Relaxed structures from a DFT study of Mo on Pt's site in free-standing monolayer 1T-PtSe2

They can include metastable forms and reference structures, such as a clean host or a free molecule. Learned potentials proposed many of the starting structures, and made any amorphous part.

A slab (MoPt24Se50, net moment 2 μB), relaxed in HSE06:
75
Lattice="18.4601 0 0 -9.23 15.9869 0 0 0 19" pbc="T T F"
Se 16.576 1.212 7.986
Se 9.165 13.768 8.138
Se 1.783 1.045 8.221
Se 9.273 1.048 8.208
Se 13.032 1.04 8.211
Se 5.533 1.052 8.206
Se 3.677 4.239 8.204
Se 7.388 4.237 8.201
Se 11.091 4.248 8.188
Se 0.013 4.298 8.184
Se 14.758 4.31 8.158
Se 5.539 7.441 8.192
Se 9.23 7.442 8.189
Se -1.845 7.486 8.2
Se 1.847 7.472 8.205
Se 12.92 7.477 8.193
Se 7.38 10.642 8.205
Se -3.697 10.67 8.2
Se 0.008 10.671 8.205
Se 3.7 10.665 8.215
Se 11.07 10.656 8.196
Se 5.587 13.834 8.215
Se -5.563 13.862 8.198
Se -1.838 13.859 8.198
Se 1.884 13.855 8.202
Pt 3.652 0 9.5
Pt 7.396 0 9.5
Pt 11.144 0 9.499
Pt 14.911 0 9.5
Mo 18.143 -0.001 9.5
Pt 1.817 3.19 9.51
Pt 5.53 3.182 9.505
Pt 9.246 3.184 9.5
Pt 12.953 3.196 9.481
Pt -1.851 3.254 9.452
Pt -3.692 6.418 9.495
Pt 0.001 6.415 9.505
Pt 3.686 6.38 9.498
Pt 7.385 6.374 9.495
Pt 11.082 6.387 9.49
Pt -5.544 9.606 9.502
Pt -1.845 9.613 9.504
Pt 1.852 9.6 9.51
Pt 5.538 9.569 9.505
Pt 9.231 9.572 9.495
Pt 7.379 12.733 9.547
Pt -3.7 12.805 9.495
Pt 0.016 12.803 9.499
Pt 3.723 12.791 9.518
Pt 11.047 12.797 9.489
Se 3.667 2.125 10.801
Se 7.392 2.128 10.802
Se 11.114 2.132 10.797
Se 14.817 2.153 10.784
Se -1.85 5.345 10.795
Se 1.84 5.33 10.804
Se 5.533 5.316 10.799
Se 9.238 5.316 10.795
Se 12.93 5.322 10.784
Se -3.691 8.546 10.807
Se 0 8.545 10.811
Se 3.69 8.51 10.807
Se 7.385 8.501 10.8
Se 11.077 8.515 10.795
Se -5.553 11.748 10.796
Se -1.842 11.75 10.798
Se 1.861 11.739 10.811
Se 5.528 11.677 10.841
Se 9.243 11.689 10.815
Se -7.447 14.942 10.778
Se -3.697 14.935 10.793
Se 0.043 14.939 10.792
Se 3.802 14.948 10.788
Se -0.065 2.219 10.862
Se 7.344 14.775 11.014

A slab (MoPt24Se50, net moment 2 μB), relaxed in HSE06:
75
Lattice="18.4601 0 0 -9.23 15.9869 0 0 0 19" pbc="T T F"
Se 16.564 1.218 7.987
Se 9.154 13.776 8.138
Se 13.021 1.046 8.209
Se 1.771 1.052 8.221
Se 5.521 1.059 8.204
Se 9.261 1.055 8.205
Se 3.665 4.246 8.202
Se 7.376 4.244 8.198
Se 0.001 4.304 8.184
Se 11.079 4.255 8.186
Se 14.747 4.316 8.157
Se 5.527 7.448 8.189
Se 9.219 7.45 8.186
Se -1.856 7.492 8.198
Se 1.835 7.478 8.203
Se 12.908 7.484 8.191
Se 7.368 10.65 8.203
Se -3.709 10.677 8.198
Se -0.004 10.677 8.202
Se 3.688 10.672 8.213
Se 11.058 10.664 8.194
Se 5.575 13.84 8.214
Se -5.575 13.869 8.197
Se -1.851 13.866 8.195
Se 1.872 13.861 8.2
Pt 3.64 0.007 9.499
Pt 7.384 0.007 9.497
Pt 11.132 0.007 9.497
Pt 14.898 0.007 9.499
Mo 18.132 0.007 9.502
Pt 1.805 3.197 9.51
Pt 5.518 3.189 9.502
Pt 9.234 3.191 9.497
Pt 12.941 3.203 9.479
Pt -1.863 3.26 9.452
Pt -3.704 6.425 9.493
Pt -0.011 6.421 9.503
Pt 3.675 6.387 9.495
Pt 7.373 6.381 9.492
Pt 11.07 6.394 9.487
Pt -1.857 9.62 9.502
Pt 1.84 9.607 9.508
Pt 5.526 9.576 9.502
Pt 9.219 9.579 9.493
Pt 12.904 9.613 9.5
Pt 7.367 12.74 9.546
Pt -3.712 12.812 9.493
Pt 0.004 12.81 9.497
Pt 3.71 12.797 9.516
Pt 11.035 12.804 9.489
Se 3.656 2.132 10.8
Se 7.38 2.135 10.799
Se 11.102 2.139 10.794
Se 14.804 2.16 10.783
Se 1.829 5.338 10.802
Se 5.522 5.324 10.796
Se 9.226 5.323 10.791
Se 12.918 5.328 10.782
Se -1.862 5.352 10.793
Se 3.678 8.517 10.804
Se 7.373 8.508 10.797
Se 11.065 8.522 10.792
Se -3.703 8.553 10.805
Se -0.012 8.552 10.809
Se 1.848 11.745 10.809
Se 5.516 11.684 10.839
Se 9.231 11.695 10.814
Se -5.564 11.754 10.794
Se -1.854 11.757 10.796
Se -7.457 14.949 10.778
Se -3.708 14.942 10.791
Se 0.031 14.946 10.789
Se 3.789 14.954 10.786
Se -0.076 2.227 10.863
Se 7.332 14.781 11.013

A slab (MoPt24Se50, charge -1, net moment 3 μB), relaxed in HSE06:
75
Lattice="18.4601 0 0 -9.23 15.9869 0 0 0 19" pbc="T T F"
Se 1.919 1.113 8.133
Se 16.522 1.114 8.133
Se 9.221 13.76 8.133
Se 5.54 1.071 8.193
Se 9.221 1.072 8.195
Se 12.901 1.071 8.193
Se -0.009 4.265 8.206
Se 3.693 4.27 8.193
Se 7.38 4.266 8.199
Se 11.062 4.266 8.199
Se 14.749 4.271 8.193
Se -1.857 7.459 8.198
Se 1.839 7.459 8.197
Se 5.535 7.458 8.194
Se 9.221 7.455 8.199
Se 12.908 7.457 8.195
Se 7.374 10.646 8.193
Se 11.069 10.646 8.193
Se -3.704 10.657 8.198
Se -0.01 10.658 8.193
Se 3.685 10.657 8.197
Se -5.546 13.855 8.207
Se -1.856 13.858 8.198
Se 1.837 13.858 8.197
Se 5.527 13.855 8.206
Pt 3.696 0 9.5
Pt 7.376 0 9.501
Pt 11.065 0 9.5
Pt 14.745 0 9.5
Mo 18.451 0 9.5
Pt 1.843 3.209 9.5
Pt 5.53 3.198 9.498
Pt 9.221 3.198 9.503
Pt 12.912 3.198 9.498
Pt 16.598 3.209 9.5
Pt -0.009 6.396 9.503
Pt 3.684 6.396 9.5
Pt 7.375 6.395 9.503
Pt 11.066 6.395 9.504
Pt 14.758 6.396 9.501
Pt -1.855 9.593 9.498
Pt 1.836 9.592 9.497
Pt 5.528 9.591 9.5
Pt 9.221 9.591 9.498
Pt 12.914 9.591 9.501
Pt -3.7 12.789 9.503
Pt -0.009 12.789 9.498
Pt 3.682 12.789 9.502
Pt 7.368 12.778 9.5
Pt 11.073 12.778 9.501
Se 3.684 2.133 10.794
Se 7.374 2.129 10.803
Se 11.067 2.129 10.803
Se 14.757 2.132 10.794
Se -1.856 5.341 10.808
Se 1.838 5.341 10.807
Se 5.526 5.33 10.803
Se 9.221 5.329 10.809
Se 12.915 5.33 10.804
Se -3.695 8.529 10.807
Se -0.009 8.532 10.802
Se 3.677 8.53 10.806
Se 7.373 8.528 10.803
Se 11.069 8.528 10.804
Se -5.537 11.717 10.808
Se -1.85 11.721 10.802
Se 1.832 11.721 10.802
Se 5.519 11.717 10.807
Se 9.221 11.722 10.794
Se -3.69 14.916 10.808
Se -0.009 14.915 10.806
Se 3.672 14.916 10.807
Se -0.009 2.227 10.867
Se -7.311 14.874 10.867
Se 7.292 14.873 10.867

A slab (MoPt24Se50, charge +1, net moment 1 μB), relaxed in rev-vdW-DF2:
75
Lattice="18.5935 0 0 -9.2967 16.1024 0 0 0 19" pbc="T T F"
Se 16.574 1.166 7.912
Se 13.059 1.044 8.294
Se 1.752 1.086 8.327
Se 5.548 1.063 8.329
Se 9.305 1.053 8.329
Se 0.034 4.287 8.289
Se 3.702 4.28 8.321
Se 7.438 4.281 8.312
Se 11.174 4.284 8.301
Se 14.922 4.271 8.294
Se -1.854 7.515 8.314
Se 1.845 7.518 8.325
Se 5.577 7.515 8.305
Se 9.308 7.52 8.312
Se 13.037 7.517 8.329
Se -3.732 10.748 8.323
Se -0.011 10.741 8.325
Se 3.708 10.746 8.325
Se 7.441 10.756 8.321
Se 11.15 10.766 8.329
Se 5.602 13.93 8.289
Se -5.628 13.984 8.315
Se -1.877 13.96 8.322
Se 1.862 13.951 8.314
Se 9.232 14.043 8.328
Mo 18.129 0.268 9.548
Pt 3.635 0.023 9.636
Pt 7.419 0.002 9.648
Pt 14.975 0 9.583
Pt -1.809 3.134 9.583
Pt 5.57 3.218 9.642
Pt 9.305 3.214 9.634
Pt 13.041 3.206 9.612
Pt -3.7 6.415 9.635
Pt 0 6.43 9.642
Pt 3.718 6.439 9.634
Pt 7.442 6.438 9.629
Pt 11.166 6.437 9.634
Pt -1.87 9.666 9.642
Pt 1.854 9.665 9.647
Pt 5.579 9.663 9.634
Pt 9.295 9.669 9.642
Pt 13.004 9.676 9.648
Pt -3.754 12.902 9.637
Pt -0.009 12.889 9.642
Pt 3.729 12.887 9.642
Pt 11.094 12.943 9.636
Pt 1.891 16.1 9.635
Pt 1.854 3.226 9.672
Pt 7.43 12.884 9.672
Se 14.908 2.128 10.942
Se 11.185 2.153 10.948
Se -1.84 5.273 10.926
Se 13.025 5.339 10.949
Se -7.616 15.132 10.9
Se 3.81 15.059 10.926
Se 3.708 2.151 10.982
Se 7.437 2.156 10.963
Se 1.869 5.379 10.98
Se 5.581 5.371 10.957
Se 9.302 5.364 10.951
Se -3.724 8.569 10.96
Se -0.01 8.579 10.968
Se 3.724 8.585 10.959
Se 7.436 8.583 10.958
Se 11.148 8.584 10.963
Se -5.627 11.843 10.953
Se -1.883 11.822 10.96
Se 1.862 11.822 10.968
Se 5.573 11.794 10.98
Se 9.288 11.815 10.982
Se 0.013 15.043 10.96
Se -3.773 15.055 10.953
Se 0.015 2.186 11.088
Se 7.411 14.996 11.088

A slab (MoPt24Se50, net moment 2 μB), relaxed in rev-vdW-DF2:
75
Lattice="18.5935 0 0 -9.2967 16.1024 0 0 0 19" pbc="T T F"
Se 16.683 1.216 7.958
Se 14.859 4.34 8.143
Se 9.228 13.898 8.129
Se 1.752 1.039 8.209
Se 13.119 1.048 8.194
Se 5.555 1.057 8.187
Se 9.328 1.056 8.189
Se 0.005 4.327 8.153
Se 3.697 4.27 8.176
Se 7.433 4.266 8.182
Se 11.164 4.278 8.173
Se -1.868 7.54 8.178
Se 1.852 7.525 8.176
Se 5.573 7.495 8.166
Se 9.292 7.496 8.171
Se 13.007 7.53 8.179
Se -3.733 10.748 8.181
Se -0.002 10.749 8.179
Se 3.721 10.745 8.185
Se 7.432 10.718 8.178
Se 11.144 10.736 8.18
Se 5.624 13.936 8.186
Se -5.617 13.963 8.177
Se -1.864 13.96 8.175
Se 1.889 13.957 8.176
Pt 3.651 0 9.5
Pt 7.435 0 9.501
Pt 11.217 0 9.501
Pt 15.027 0.001 9.5
Pt 1.819 3.208 9.504
Pt 5.557 3.204 9.505
Pt 9.304 3.206 9.505
Pt 13.04 3.217 9.488
Pt -1.869 3.272 9.452
Pt 3.705 6.426 9.492
Pt 7.431 6.42 9.496
Pt 11.156 6.432 9.497
Pt -3.724 6.463 9.501
Pt -0.006 6.459 9.5
Pt 5.573 9.64 9.499
Pt 9.291 9.644 9.499
Pt -1.866 9.683 9.505
Pt 1.859 9.671 9.503
Pt 13.002 9.676 9.508
Pt 7.428 12.832 9.547
Pt -3.739 12.899 9.496
Pt 0.007 12.897 9.496
Pt 3.744 12.886 9.512
Pt 11.116 12.894 9.495
Mo 8.918 16.101 9.499
Se 3.678 2.139 10.823
Se 7.432 2.143 10.827
Se 11.187 2.146 10.825
Se 14.921 2.167 10.814
Se -1.864 5.386 10.821
Se 1.847 5.366 10.82
Se 5.563 5.355 10.82
Se 9.295 5.354 10.822
Se 13.018 5.359 10.815
Se -3.724 8.608 10.835
Se -0.004 8.606 10.829
Se 3.71 8.573 10.822
Se 7.429 8.564 10.822
Se 11.149 8.578 10.824
Se -5.6 11.833 10.824
Se -1.864 11.836 10.82
Se 1.868 11.825 10.828
Se 9.302 11.777 10.845
Se -3.742 15.046 10.814
Se 0.032 15.047 10.813
Se -7.545 15.062 10.79
Se 3.823 15.056 10.807
Se -0.069 2.203 10.868
Se 5.563 11.764 10.857
Se 7.387 14.887 11.042

A slab (MoPt24Se50, charge -1, net moment 3 μB), relaxed in rev-vdW-DF2:
75
Lattice="18.5935 0 0 -9.2967 16.1024 0 0 0 19" pbc="T T F"
Se 1.915 1.106 8.118
Se 16.678 1.106 8.117
Se 9.297 13.891 8.117
Se 5.585 1.077 8.171
Se 9.296 1.079 8.171
Se 13.009 1.077 8.169
Se 0 4.293 8.18
Se 3.725 4.298 8.171
Se 7.44 4.295 8.176
Se 11.153 4.296 8.175
Se 14.869 4.298 8.17
Se -1.861 7.512 8.172
Se 1.861 7.512 8.173
Se 5.582 7.511 8.172
Se 9.297 7.511 8.175
Se 13.011 7.512 8.171
Se -3.722 10.735 8.172
Se 0 10.735 8.168
Se 3.722 10.735 8.172
Se 7.437 10.727 8.169
Se 11.156 10.728 8.17
Se -5.579 13.956 8.179
Se -1.861 13.958 8.173
Se 1.861 13.958 8.172
Se 5.579 13.956 8.178
Mo -0.001 0.001 9.5
Pt 3.725 0 9.5
Pt 7.437 0 9.499
Pt 11.157 0 9.498
Pt 14.869 0 9.499
Pt -1.862 3.226 9.5
Pt 1.862 3.226 9.5
Pt 5.576 3.22 9.499
Pt 9.297 3.22 9.502
Pt 13.017 3.219 9.497
Pt -3.718 6.441 9.499
Pt 0 6.44 9.5
Pt 3.719 6.441 9.499
Pt 7.437 6.441 9.503
Pt 11.156 6.441 9.502
Pt -5.578 9.662 9.499
Pt -1.859 9.662 9.495
Pt 1.859 9.662 9.495
Pt 5.578 9.662 9.498
Pt 9.297 9.663 9.497
Pt -7.434 12.877 9.5
Pt -3.72 12.883 9.5
Pt 0 12.882 9.495
Pt 3.72 12.883 9.499
Pt 7.434 12.876 9.499
Se 3.718 2.147 10.821
Se 7.436 2.144 10.825
Se 11.158 2.144 10.825
Se 14.875 2.146 10.819
Se -1.86 5.376 10.828
Se 1.859 5.376 10.829
Se 5.575 5.368 10.826
Se 9.297 5.367 10.829
Se 13.019 5.367 10.825
Se -3.714 8.591 10.826
Se 0 8.592 10.822
Se 3.714 8.591 10.826
Se 7.436 8.591 10.825
Se 11.158 8.591 10.825
Se -5.571 11.804 10.828
Se -1.856 11.807 10.822
Se 1.856 11.807 10.822
Se 5.571 11.804 10.827
Se 9.297 11.809 10.819
Se -3.711 15.025 10.829
Se 0 15.024 10.826
Se 3.712 15.025 10.827
Se 0 2.212 10.883
Se -7.381 14.997 10.883
Se 7.381 14.996 10.882
